Relaxed structures: P63mc GaN(10-10) on I41/amd TbVO4(110)

2 cells of GaN(10-10) on 1 of TbVO4(110), with [1-213] along [1-1-1]; the film is strained by −1.1% and −2.8% in the plane and +1.3% along its normal. The learned potential PET-MAD placed the film on the substrate, for up to three pairs of terminations. DFT then relaxed up to 6 Å on each side of the interface, with the rest of the substrate held and the rest of the film rigid, and the same atoms of each slab alone.

The interface (28 Ga, 28 N, 32 O, 8 Tb and 8 V atoms), relaxed in r2SCAN+rVV10:
104
Lattice="5.9414 0 0 -2.609 5.338 0 0 0 51.84" pbc="T T F"
O 4.623 1.217 6.677
O -1.282 4.12 6.669
V -1.305 2.67 7.54
Tb 2.968 0.001 7.769
O 3.202 2.3 8.489
O 0.122 3.04 8.499
O 1.379 0.423 9.252
O 1.947 4.92 9.258
Tb 1.666 2.67 10.116
V 0 0.001 10.169
O -0.197 1.411 11.09
O 3.534 3.924 11.084
O 2.774 1.417 11.728
O 0.56 3.92 11.73
V 2.971 0 12.659
Tb -1.304 2.669 12.659
O 4.338 0.435 13.588
O -1.006 4.903 13.588
O 0.299 2.234 14.249
O 3.034 3.104 14.249
Tb 0 0 15.179
V 1.666 2.669 15.179
O 1.876 1.249 16.108
O 1.457 4.089 16.108
O 4.846 1.249 16.769
O -1.514 4.089 16.769
Tb 2.971 0 17.699
V -1.304 2.669 17.699
O 3.27 2.234 18.628
O 0.063 3.104 18.628
O 1.367 0.435 19.289
O 1.965 4.903 19.289
V 0 0 20.219
Tb 1.666 2.669 20.219
O 3.552 3.912 21.127
O -0.201 1.41 21.17
O 2.78 1.417 21.792
O 0.634 3.912 21.834
V 2.975 0.002 22.715
Tb 4.633 2.667 22.774
O -1.075 4.862 23.499
O 4.287 0.496 23.683
O 0.209 2.244 24.464
O 2.995 3.275 24.509
Tb 0.107 0.104 25.067
V 1.66 2.708 25.436
O 2.092 1.069 25.656
O 0.776 4.17 26.013
Ga -0.41 4.411 27.434
N -2.128 5.296 27.446
N 2.159 2.698 27.523
Ga 3.696 1.718 27.753
Ga 0.821 1.603 28.374
N -0.767 2.704 28.375
Ga 2.494 4.349 28.411
N 3.483 0.034 28.52
Ga 2.946 0.344 30.335
N 1.313 1.354 30.265
Ga -1.293 3.018 30.271
N 3.008 4.014 30.276
Ga -0.01 0.329 31.214
N 4.309 1.368 31.227
Ga 1.669 2.997 31.208
N 0.036 4.017 31.231
N 0.499 0.021 33.059
Ga 3.798 1.669 33.066
N 2.165 2.69 33.059
Ga -0.477 4.337 33.066
N 3.468 0.021 34.014
Ga 0.828 1.67 34.007
N -0.807 2.69 34.014
Ga 2.494 4.339 34.007
N 1.332 1.356 35.85
N 2.998 4.025 35.85
Ga 2.965 0.334 35.857
Ga -1.31 3.003 35.857
Ga -0.005 0.335 36.798
N 4.302 1.355 36.804
Ga 1.661 3.005 36.798
N 0.026 4.024 36.804
N 0.499 0.021 38.641
Ga 3.798 1.669 38.648
N 2.165 2.69 38.641
Ga -0.477 4.337 38.648
N 3.468 0.021 39.595
Ga 0.828 1.67 39.589
N -0.807 2.69 39.595
Ga 2.494 4.339 39.589
Ga 2.974 0.331 41.448
N 1.338 1.352 41.428
Ga -1.301 3 41.448
N 3.004 4.021 41.428
Ga -0.021 0.346 42.326
Ga 1.646 3.015 42.326
N 4.296 1.36 42.389
N 0.021 4.029 42.389
N 0.516 0.011 44.215
N 2.182 2.68 44.215
Ga 3.806 1.667 44.308
Ga -0.469 4.336 44.308
Ga 0.686 1.76 44.887
Ga 2.353 4.429 44.887
N 3.45 0.034 45.177
N -0.825 2.703 45.177

The strained slab of P63mc GaN(10-10) alone (28 Ga and 28 N atoms), relaxed in r2SCAN+rVV10:
56
Lattice="5.9414 0 0 -2.609 5.338 0 0 0 30.72" pbc="T T F"
N 0.495 0.023 6.515
N 2.161 2.692 6.515
Ga 3.675 1.747 6.784
Ga -0.6 4.416 6.784
Ga 0.85 1.656 7.372
Ga 2.517 4.325 7.372
N 3.499 0.002 7.471
N -0.776 2.671 7.471
N 1.338 1.351 9.301
N 3.004 4.02 9.301
Ga 2.961 0.338 9.357
Ga -1.314 3.007 9.357
Ga 0.015 0.323 10.236
Ga 1.681 2.992 10.237
N 4.319 1.345 10.26
N 0.044 4.014 10.26
N 0.509 0.015 12.092
Ga 3.808 1.663 12.099
N 2.175 2.684 12.092
Ga -0.467 4.332 12.099
N 3.478 0.015 13.047
Ga 0.837 1.664 13.04
N -0.797 2.684 13.047
Ga 2.504 4.333 13.04
Ga 2.975 0.328 14.89
N 1.342 1.35 14.883
Ga -1.3 2.997 14.89
N 3.008 4.019 14.883
Ga 0.004 0.33 15.831
N 4.311 1.349 15.838
Ga 1.671 2.999 15.831
N 0.036 4.018 15.838
N 0.509 0.015 17.674
Ga 3.808 1.663 17.681
N 2.175 2.684 17.674
Ga -0.467 4.332 17.681
N 3.478 0.015 18.629
Ga 0.837 1.664 18.622
N -0.797 2.684 18.629
Ga 2.504 4.333 18.622
Ga 2.984 0.325 20.482
N 1.347 1.346 20.462
Ga -1.291 2.994 20.482
N 3.014 4.015 20.462
Ga -0.011 0.34 21.359
N 4.306 1.354 21.422
Ga 1.655 3.009 21.359
N 0.03 4.023 21.422
N 0.526 0.005 23.248
N 2.192 2.674 23.248
Ga 3.816 1.661 23.342
Ga -0.459 4.33 23.342
Ga 0.696 1.754 23.921
Ga 2.362 4.423 23.921
N 3.46 0.028 24.211
N -0.815 2.697 24.211
